Relaxed structures: Na0.5Ag0.5NbO3/YScO3 on SrTiO3(001)

Each layer is strained to the substrate's lattice, and an alloy is one ordered cell. In a superlattice, the layers' middles were held while the interfaces relaxed.

Bulk Na0.5Ag0.5NbO3, strained in its (001) plane, started from a⁻a⁻c⁻ tilts (Na0.5Ag0.5NbO3), relaxed in r2SCAN:
{"group": "P2/c", "cell": {"a": 5.524, "b": 5.524, "c": 7.838, "beta": 90.74}, "sites": [["Ag", "2f", 0.5, 0.0007, 0.75], ["Na", "2e", 0, 0.4978, 0.75], ["Nb", "2a", 0, 0, 0], ["Nb", "2b", 0.5, 0.5, 0], ["O", "2e", 0, 0.0613, 0.75], ["O", "2f", 0.5, 0.4381, 0.75], ["O", "4g", 0.2129, 0.2871, 0.471], ["O", "4g", 0.2807, 0.2199, 0.0327]]}

Bulk YScO3, strained in its (001) plane, started from a⁻a⁻c⁻ tilts (YScO3), relaxed in r2SCAN:
{"group": "C2/c", "cell": {"a": 9.828, "b": 5.524, "c": 5.524, "beta": 124.19}, "sites": [["O", "4e", 0, 0.1161, 0.25], ["O", "8f", 0.1722, 0.5, 0.6722], ["Sc", "4d", 0.25, 0.25, 0.5], ["Y", "4e", 0, 0.283, 0.75]]}

A superlattice of the two layers (6 Ag, 5 Na, 11 Nb, 72 O, 13 Sc and 13 Y atoms), relaxed in r2SCAN:
120
Lattice="5.524 0 0 0 5.524 0 0 0 47.4913" pbc="T T T"
Sc 2.79 2.756 0.003
Nb 5.436 5.519 0.052
O 3.756 0.858 0.178
O 4.589 3.746 0.179
O 0.377 0.163 1.917
Ag 0.015 2.612 1.937
O 2.418 2.805 2.024
Na 2.779 5.355 2.09
O 4.386 3.98 3.585
O 3.956 1.181 3.802
Nb 2.744 2.649 3.896
Nb 0.053 5.391 3.951
O 1.673 4.442 4.06
O 1.207 1.586 4.262
Ag 5.455 2.764 5.889
O 3.056 2.944 5.898
O 5.271 5.297 5.881
Na 2.782 5.505 5.926
O 1.2 1.562 7.505
Nb 0 0 7.841
O 3.911 1.149 7.843
Nb 2.762 2.762 7.841
O 1.613 4.375 7.839
O 4.324 3.962 8.177
O 0.206 0.266 9.802
O 2.494 2.56 9.802
Ag 0.037 2.723 9.802
Na 2.783 5.502 9.802
O 4.324 3.962 11.426
Nb 0 0 11.762
O 3.911 1.149 11.76
Nb 2.762 2.762 11.762
O 1.613 4.375 11.764
O 1.2 1.562 12.098
Na 2.741 0.022 13.722
Ag 5.487 2.801 13.722
O 3.03 2.964 13.722
O 5.318 5.258 13.722
O 1.22 1.573 15.344
O 1.662 4.425 15.632
O 3.945 1.172 15.745
Nb 2.633 2.804 15.654
Nb 5.413 5.494 15.706
O 4.35 3.951 16.015
Na 2.689 0.074 17.569
O 0.304 0.182 17.644
O 2.432 2.638 17.646
Ag 0.046 2.665 17.616
O 4.397 3.896 19.183
O 3.83 1.049 19.422
Nb 5.462 0.123 19.625
Nb 2.832 2.919 19.583
O 1.71 4.427 19.904
O 1.21 1.501 19.998
O 3.244 2.631 21.438
O 4.976 5.299 21.478
Y 2.719 0.382 21.651
Ag 0.03 2.965 21.79
O 1.254 1.59 23.018
O 1.939 4.603 23.194
Sc 2.774 2.802 23.588
Sc 0.113 5.468 23.58
O 3.953 1.125 23.969
O 4.46 3.899 24.206
O 2.075 3.058 25.548
Y 2.908 5.241 25.46
O 0.734 0.296 25.554
Y 5.435 2.446 25.569
O 3.882 1.101 26.932
O 4.473 3.831 27.038
Sc 2.781 2.771 27.544
Sc 0.015 5.521 27.543
O 1.108 1.67 28.094
O 1.678 4.427 28.115
Y 2.656 0.307 29.544
O 3.479 2.455 29.54
Y 0.109 3.073 29.523
O 4.816 5.233 29.541
O 1.084 1.68 30.987
O 1.678 4.442 30.987
Sc 0 0 31.536
Sc 2.762 2.762 31.536
O 3.846 1.082 32.085
O 4.44 3.844 32.085
O 0.71 0.299 33.53
Y 5.421 2.454 33.53
O 2.052 3.061 33.53
Y 2.865 5.216 33.53
O 3.846 1.082 34.976
O 4.44 3.844 34.976
Sc 0 0 35.525
Sc 2.762 2.762 35.525
O 1.084 1.68 36.074
O 1.678 4.442 36.074
Y 2.659 0.308 37.519
O 3.472 2.463 37.519
Y 0.103 3.07 37.519
O 4.814 5.225 37.519
O 1.082 1.679 38.966
O 1.676 4.441 38.966
Sc 5.521 0 39.507
Sc 2.759 2.761 39.509
O 3.847 1.085 40.067
O 4.431 3.85 40.077
O 0.711 0.295 41.501
Y 5.411 2.448 41.511
O 2.044 3.056 41.502
Y 2.866 5.207 41.504
O 3.841 1.065 42.956
O 4.443 3.824 42.983
Sc 2.737 2.744 43.491
Sc 0.016 5.514 43.477
O 1.066 1.67 44.042
O 1.678 4.432 44.041
Y 2.659 0.282 45.509
O 3.407 2.469 45.477
Y 0.057 3.055 45.493
O 4.865 5.253 45.49
O 1.079 1.486 46.894
O 1.558 4.342 46.923
